Relaxed structures from a DFT study of a free-standing 0.75 nm diameter [111] nanowire of Al (Fm-3m); 19 atoms per repeat

They can include metastable forms, forms that only their symmetry keeps from distorting, and reference structures, such as a clean host or a free molecule. Many lattices were held, and may come from another functional.

A wire (19 Al atoms), relaxed in PBEsol:
19
Lattice="6.908 0 0 0 17.5 0 0 -8.75 15.1554" pbc="T F F"
Al 0 4.375 4.779
Al 4.8 2.806 4.861
Al 2.109 5.944 4.861
Al 2.323 3.466 6.003
Al 4.585 5.284 6.003
Al 0 1.951 6.178
Al 0 6.799 6.178
Al 2.108 1.237 7.578
Al 4.585 2.557 7.578
Al 0 4.375 7.578
Al 2.323 6.193 7.578
Al 4.799 7.512 7.578
Al 0 1.951 8.977
Al 0 6.799 8.977
Al 2.323 3.466 9.153
Al 4.585 5.284 9.153
Al 4.8 2.806 10.295
Al 2.109 5.944 10.295
Al 0 4.375 10.377

A wire (19 Al atoms), relaxed in r2SCAN:
19
Lattice="6.908 0 0 0 17.5 0 0 -8.75 15.1554" pbc="T F F"
Al 0 4.375 4.788
Al 4.829 2.808 4.864
Al 2.08 5.942 4.864
Al 2.323 3.5 6.062
Al 4.585 5.25 6.062
Al 0 1.959 6.183
Al 6.907 6.792 6.184
Al 2.079 1.241 7.578
Al 4.585 2.625 7.578
Al 0 4.375 7.578
Al 2.323 6.125 7.578
Al 4.83 7.509 7.578
Al 0 1.959 8.972
Al 6.907 6.791 8.972
Al 2.323 3.5 9.093
Al 4.585 5.25 9.093
Al 4.829 2.808 10.292
Al 2.08 5.942 10.292
Al 0 4.375 10.368
